Relaxed structures from a DFT study of TiCpCl2 adsorbed on Al-terminated Al3Ti(110)

They can include metastable forms and reference structures, such as a clean host or a free molecule. Learned potentials proposed many of the starting structures, and made any amorphous part.

A slab (Al66C5Cl2H5Ti19, net moment 0.7 μB), relaxed in rev-vdW-DF2 with the first 48 atoms held:
97
Lattice="10.842 0 0 -2.7105 12.9145 0 0 0 25" pbc="T T F"
Al 1.355 2.152 6
Al 4.066 2.152 6
Al 6.776 2.152 6
Al 9.487 2.152 6
Al -1.355 6.457 6
Al 1.355 6.457 6
Al 4.066 6.457 6
Al 6.776 6.457 6
Al -1.355 10.762 6
Al 1.355 10.762 6
Al 4.066 10.762 6
Al 6.776 10.762 6
Al 0 0 7.355
Ti 2.711 0 7.355
Al 5.421 0 7.355
Ti 8.132 0 7.355
Ti 0 4.305 7.355
Al 2.71 4.305 7.355
Ti 5.421 4.305 7.355
Al 8.132 4.305 7.355
Al 0 8.61 7.355
Ti 2.711 8.61 7.355
Al 5.421 8.61 7.355
Ti 8.131 8.61 7.355
Al 1.355 2.152 8.71
Al 4.066 2.152 8.71
Al 6.776 2.152 8.71
Al 9.487 2.152 8.71
Al -1.355 6.457 8.71
Al 1.355 6.457 8.71
Al 4.066 6.457 8.71
Al 6.776 6.457 8.71
Al -1.355 10.762 8.71
Al 1.355 10.762 8.71
Al 4.066 10.762 8.71
Al 6.776 10.762 8.71
Ti 0 0 10.066
Al 2.711 0 10.066
Ti 5.421 0 10.066
Al 8.132 0 10.066
Al 0 4.305 10.066
Ti 2.71 4.305 10.066
Al 5.421 4.305 10.066
Ti 8.132 4.305 10.066
Ti 0 8.61 10.066
Al 2.711 8.61 10.066
Ti 5.421 8.61 10.066
Al 8.131 8.61 10.066
Al 1.354 2.147 11.411
Al 4.067 2.15 11.41
Al 6.78 2.159 11.409
Al 9.488 2.155 11.411
Al 4.062 6.45 11.389
Al 1.353 6.458 11.374
Al 6.777 6.461 11.414
Al 9.481 6.464 11.422
Al -1.361 10.756 11.422
Al 1.353 10.761 11.374
Al 4.062 10.77 11.386
Al 6.777 10.759 11.411
Ti 0.006 4.325 12.784
Ti 5.425 4.313 12.785
Ti 2.712 8.611 12.768
Ti 8.101 8.609 12.82
Ti 0.007 12.889 12.785
Ti 5.424 12.912 12.783
Al 5.428 0.026 12.947
Al -0.004 8.611 12.922
Al 5.392 8.609 12.899
Al 2.716 4.278 12.952
Al 8.14 4.342 12.993
Al -2.702 12.884 12.996
Al 1.395 6.449 14.007
Al 4.062 6.44 14.024
Al 1.396 10.769 14.005
Al 4.064 10.78 14.018
Al 1.356 2.147 14.068
Al 4.065 2.146 14.069
Al 6.785 2.158 14.063
Al 9.497 2.162 14.065
Al 6.752 6.475 14.066
Al 6.755 10.749 14.063
Al -1.335 6.48 14.178
Al -1.335 10.742 14.177
H 4.88 8.604 15.818
Ti 7.947 8.618 15.819
Cl -1.144 6.907 16.437
Cl -1.099 10.283 16.426
C 5.702 8.624 16.533
H 6.014 10.823 16.873
H 6.055 6.448 16.956
C 6.322 7.489 17.125
C 6.304 9.794 17.077
C 7.294 7.964 18.047
C 7.282 9.374 18.019
H 7.953 7.346 18.65
H 7.93 10.027 18.596

A slab (Al66C5Cl2H5Ti19, net moment 0.4 μB), relaxed in rev-vdW-DF2 with the first 48 atoms held:
97
Lattice="10.842 0 0 -2.7105 12.9145 0 0 0 25" pbc="T T F"
Al 1.355 2.152 6
Al 4.066 2.152 6
Al 6.776 2.152 6
Al 9.487 2.152 6
Al -1.355 6.457 6
Al 1.355 6.457 6
Al 4.066 6.457 6
Al 6.776 6.457 6
Al -1.355 10.762 6
Al 1.355 10.762 6
Al 4.066 10.762 6
Al 6.776 10.762 6
Al 0 0 7.355
Ti 2.711 0 7.355
Al 5.421 0 7.355
Ti 8.132 0 7.355
Ti 0 4.305 7.355
Al 2.71 4.305 7.355
Ti 5.421 4.305 7.355
Al 8.132 4.305 7.355
Al 0 8.61 7.355
Ti 2.711 8.61 7.355
Al 5.421 8.61 7.355
Ti 8.131 8.61 7.355
Al 1.355 2.152 8.71
Al 4.066 2.152 8.71
Al 6.776 2.152 8.71
Al 9.487 2.152 8.71
Al -1.355 6.457 8.71
Al 1.355 6.457 8.71
Al 4.066 6.457 8.71
Al 6.776 6.457 8.71
Al -1.355 10.762 8.71
Al 1.355 10.762 8.71
Al 4.066 10.762 8.71
Al 6.776 10.762 8.71
Ti 0 0 10.066
Al 2.711 0 10.066
Ti 5.421 0 10.066
Al 8.132 0 10.066
Al 0 4.305 10.066
Ti 2.71 4.305 10.066
Al 5.421 4.305 10.066
Ti 8.132 4.305 10.066
Ti 0 8.61 10.066
Al 2.711 8.61 10.066
Ti 5.421 8.61 10.066
Al 8.131 8.61 10.066
Al 1.358 2.146 11.413
Al 4.065 2.146 11.413
Al 6.779 2.155 11.375
Al 9.487 2.154 11.372
Al -1.352 6.465 11.41
Al 1.355 6.456 11.412
Al 4.065 6.452 11.412
Al 6.775 6.461 11.411
Al -1.351 10.763 11.404
Al 1.351 10.762 11.393
Al 4.066 10.759 11.401
Al 6.777 10.76 11.403
Ti 8.13 0.002 12.765
Ti -0.003 4.291 12.781
Ti 5.425 4.288 12.777
Ti 2.711 8.62 12.786
Ti 8.132 8.629 12.794
Ti 0.006 12.897 12.822
Al 5.446 0.04 12.914
Al 10.819 0.036 12.888
Al 2.709 4.244 13.044
Al 8.132 4.343 12.951
Al -0.001 8.639 12.976
Al 5.421 8.6 12.959
Al 6.806 2.168 14.007
Al 9.458 2.165 14.004
Al -1.4 10.803 14.047
Al 1.393 10.786 14.029
Al 4.063 6.446 14.064
Al -1.347 6.458 14.066
Al 1.357 6.451 14.063
Al 6.771 6.455 14.069
Al 4.082 10.763 14.051
Al 6.758 10.77 14.054
Al 1.325 2.091 14.152
Al 4.09 2.118 14.152
Ti 0.052 12.693 15.834
H 1.335 9.756 16.28
Cl 0.994 1.432 16.374
Cl 4.323 1.642 16.413
H -1.354 9.858 16.494
C 0.768 10.564 16.744
C -0.659 10.603 16.877
C 1.308 11.616 17.529
H 2.363 11.862 17.624
C -0.981 11.669 17.75
H -1.984 11.972 18.036
C 0.226 12.299 18.147
H 3.017 0.26 18.785

A slab (Al66C5Cl2H5Ti19, net moment 0.5 μB), relaxed in rev-vdW-DF2 with the first 48 atoms held:
97
Lattice="10.842 0 0 -2.7105 12.9145 0 0 0 25" pbc="T T F"
Al 1.355 2.152 6
Al 4.066 2.152 6
Al 6.776 2.152 6
Al 9.487 2.152 6
Al -1.355 6.457 6
Al 1.355 6.457 6
Al 4.066 6.457 6
Al 6.776 6.457 6
Al -1.355 10.762 6
Al 1.355 10.762 6
Al 4.066 10.762 6
Al 6.776 10.762 6
Al 0 0 7.355
Ti 2.711 0 7.355
Al 5.421 0 7.355
Ti 8.132 0 7.355
Ti 0 4.305 7.355
Al 2.71 4.305 7.355
Ti 5.421 4.305 7.355
Al 8.132 4.305 7.355
Al 0 8.61 7.355
Ti 2.711 8.61 7.355
Al 5.421 8.61 7.355
Ti 8.131 8.61 7.355
Al 1.355 2.152 8.71
Al 4.066 2.152 8.71
Al 6.776 2.152 8.71
Al 9.487 2.152 8.71
Al -1.355 6.457 8.71
Al 1.355 6.457 8.71
Al 4.066 6.457 8.71
Al 6.776 6.457 8.71
Al -1.355 10.762 8.71
Al 1.355 10.762 8.71
Al 4.066 10.762 8.71
Al 6.776 10.762 8.71
Ti 0 0 10.066
Al 2.711 0 10.066
Ti 5.421 0 10.066
Al 8.132 0 10.066
Al 0 4.305 10.066
Ti 2.71 4.305 10.066
Al 5.421 4.305 10.066
Ti 8.132 4.305 10.066
Ti 0 8.61 10.066
Al 2.711 8.61 10.066
Ti 5.421 8.61 10.066
Al 8.131 8.61 10.066
Al 4.067 2.15 11.4
Al 1.351 2.153 11.392
Al 6.777 2.151 11.403
Al 9.492 2.154 11.405
Al -1.352 6.451 11.413
Al 1.355 6.451 11.412
Al 4.069 6.46 11.374
Al 6.777 6.458 11.373
Al -1.356 10.761 11.412
Al 1.355 10.757 11.412
Al 4.065 10.766 11.411
Al 6.78 10.77 11.41
Ti 2.713 0.01 12.785
Ti 8.134 0.02 12.794
Ti 0.009 4.288 12.822
Ti 5.421 4.307 12.765
Ti 2.716 8.593 12.776
Ti 8.129 8.596 12.781
Al 2.737 4.346 12.916
Al 8.11 4.34 12.887
Al 0.001 0.03 12.977
Al -0.001 8.549 13.043
Al 5.423 8.648 12.95
Al 2.712 12.905 12.959
Al 1.395 2.175 14.028
Al 4.085 2.154 14.049
Al 9.445 2.195 14.05
Al 4.097 6.474 14.006
Al 6.749 6.47 14.004
Al 6.761 2.16 14.055
Al -1.352 10.756 14.063
Al 1.355 10.751 14.064
Al 4.062 10.76 14.069
Al 6.786 10.763 14.066
Al 1.381 6.426 14.151
Al 9.457 6.394 14.153
Ti 0.07 4.087 15.833
H 1.403 1.173 16.289
Cl 9.127 5.725 16.373
Cl 1.61 5.97 16.414
H 9.553 1.227 16.49
C 0.819 1.972 16.747
C 10.233 1.985 16.876
C 1.337 3.034 17.533
H 2.387 3.299 17.633
C 9.889 3.046 17.746
H 8.879 3.332 18.027
C 0.241 3.698 18.146
H 0.302 4.577 18.784

A slab (Al66C5Cl2H5Ti19, net moment 0.4 μB), relaxed in rev-vdW-DF2 with the first 48 atoms held:
97
Lattice="10.842 0 0 -2.7105 12.9145 0 0 0 25" pbc="T T F"
Al 1.355 2.152 6
Al 4.066 2.152 6
Al 6.776 2.152 6
Al 9.487 2.152 6
Al -1.355 6.457 6
Al 1.355 6.457 6
Al 4.066 6.457 6
Al 6.776 6.457 6
Al -1.355 10.762 6
Al 1.355 10.762 6
Al 4.066 10.762 6
Al 6.776 10.762 6
Al 0 0 7.355
Ti 2.711 0 7.355
Al 5.421 0 7.355
Ti 8.132 0 7.355
Ti 0 4.305 7.355
Al 2.71 4.305 7.355
Ti 5.421 4.305 7.355
Al 8.132 4.305 7.355
Al 0 8.61 7.355
Ti 2.711 8.61 7.355
Al 5.421 8.61 7.355
Ti 8.131 8.61 7.355
Al 1.355 2.152 8.71
Al 4.066 2.152 8.71
Al 6.776 2.152 8.71
Al 9.487 2.152 8.71
Al -1.355 6.457 8.71
Al 1.355 6.457 8.71
Al 4.066 6.457 8.71
Al 6.776 6.457 8.71
Al -1.355 10.762 8.71
Al 1.355 10.762 8.71
Al 4.066 10.762 8.71
Al 6.776 10.762 8.71
Ti 0 0 10.066
Al 2.711 0 10.066
Ti 5.421 0 10.066
Al 8.132 0 10.066
Al 0 4.305 10.066
Ti 2.71 4.305 10.066
Al 5.421 4.305 10.066
Ti 8.132 4.305 10.066
Ti 0 8.61 10.066
Al 2.711 8.61 10.066
Ti 5.421 8.61 10.066
Al 8.131 8.61 10.066
Al 1.357 2.153 11.411
Al 4.063 2.153 11.416
Al 6.776 2.154 11.414
Al 9.489 2.154 11.41
Al 1.36 6.463 11.405
Al 4.067 6.454 11.397
Al 6.774 6.456 11.399
Al 9.482 6.463 11.406
Al -1.362 10.77 11.404
Al 1.362 10.769 11.405
Al 4.074 10.759 11.364
Al 6.77 10.76 11.362
Ti 8.132 0 12.766
Ti 0 4.303 12.759
Ti 5.422 4.305 12.788
Ti 2.717 8.613 12.765
Ti 8.126 8.616 12.764
Ti 0.001 12.911 12.77
Al 0 8.685 12.902
Al 0 0.017 12.976
Al 5.421 0.02 12.979
Al 2.705 4.302 12.982
Al 8.138 4.307 12.985
Al 5.421 8.591 12.951
Al -1.349 6.498 14.042
Al 1.349 6.497 14.041
Al 4.071 6.455 14.041
Al 6.774 6.457 14.041
Al 4.089 10.77 13.98
Al 6.751 10.769 13.979
Al 4.063 2.145 14.072
Al 1.359 2.152 14.067
Al 6.78 2.163 14.072
Al 9.485 2.17 14.068
Al -1.356 10.802 14.139
Al 1.358 10.802 14.14
Ti 0.004 8.386 15.815
Cl -1.646 10.229 16.367
Cl 1.646 10.238 16.369
H 1.332 5.537 16.459
H 9.479 5.567 16.485
C -0.719 6.349 16.886
C 0.713 6.334 16.871
C 1.165 7.428 17.648
C -1.131 7.451 17.675
H 2.204 7.707 17.805
H 8.682 7.749 17.858
C 0.029 8.122 18.143
H 0.045 9.032 18.736

A slab (Al66C5Cl2H5Ti19, net moment 0.6 μB), relaxed in rev-vdW-DF2 with the first 48 atoms held:
97
Lattice="10.842 0 0 -2.7105 12.9145 0 0 0 25" pbc="T T F"
Al 1.355 2.152 6
Al 4.066 2.152 6
Al 6.776 2.152 6
Al 9.487 2.152 6
Al -1.355 6.457 6
Al 1.355 6.457 6
Al 4.066 6.457 6
Al 6.776 6.457 6
Al -1.355 10.762 6
Al 1.355 10.762 6
Al 4.066 10.762 6
Al 6.776 10.762 6
Al 0 0 7.355
Ti 2.711 0 7.355
Al 5.421 0 7.355
Ti 8.132 0 7.355
Ti 0 4.305 7.355
Al 2.71 4.305 7.355
Ti 5.421 4.305 7.355
Al 8.132 4.305 7.355
Al 0 8.61 7.355
Ti 2.711 8.61 7.355
Al 5.421 8.61 7.355
Ti 8.131 8.61 7.355
Al 1.355 2.152 8.71
Al 4.066 2.152 8.71
Al 6.776 2.152 8.71
Al 9.487 2.152 8.71
Al -1.355 6.457 8.71
Al 1.355 6.457 8.71
Al 4.066 6.457 8.71
Al 6.776 6.457 8.71
Al -1.355 10.762 8.71
Al 1.355 10.762 8.71
Al 4.066 10.762 8.71
Al 6.776 10.762 8.71
Ti 0 0 10.066
Al 2.711 0 10.066
Ti 5.421 0 10.066
Al 8.132 0 10.066
Al 0 4.305 10.066
Ti 2.71 4.305 10.066
Al 5.421 4.305 10.066
Ti 8.132 4.305 10.066
Ti 0 8.61 10.066
Al 2.711 8.61 10.066
Ti 5.421 8.61 10.066
Al 8.131 8.61 10.066
Al 9.493 2.15 11.373
Al 1.353 2.154 11.38
Al 4.058 2.157 11.416
Al 6.776 2.151 11.424
Al 1.356 6.456 11.408
Al 4.066 6.46 11.408
Al 6.773 6.455 11.414
Al 9.484 6.456 11.413
Al -1.359 10.761 11.379
Al 1.349 10.756 11.416
Al 4.066 10.762 11.422
Al 6.781 10.762 11.368
Ti 2.716 -0.001 12.78
Ti -0.005 4.306 12.77
Ti 5.413 4.307 12.769
Ti 2.703 8.604 12.766
Ti 8.126 8.603 12.771
Ti 5.44 12.913 12.751
Al 0.018 0.001 12.947
Al 5.44 0.001 12.906
Al 2.708 4.326 12.96
Al 8.12 4.302 12.993
Al -0.001 8.586 12.965
Al 5.41 8.607 12.989
Al 9.504 2.144 13.998
Al 1.349 2.194 14.004
Al -1.36 10.719 13.998
Al 6.801 10.765 13.991
Al 4.07 2.152 14.068
Al 6.772 6.441 14.072
Al 1.347 6.462 14.066
Al 4.06 6.457 14.066
Al 9.48 6.459 14.071
Al 1.363 10.757 14.064
Al 6.764 2.158 14.188
Al 4.052 10.751 14.178
Ti 2.427 12.882 15.793
H 2.069 0.025 15.865
Cl 6.892 1.724 16.44
Cl 4.271 11.221 16.419
C 0.184 12.887 16.567
H 0.478 10.676 16.83
H 3.313 2.131 17.014
C 0.789 11.695 17.052
C 3.556 1.08 17.159
C 4.551 0.566 18.038
C 1.802 12.073 17.974
H 2.454 11.393 18.513
H 5.24 1.157 18.633
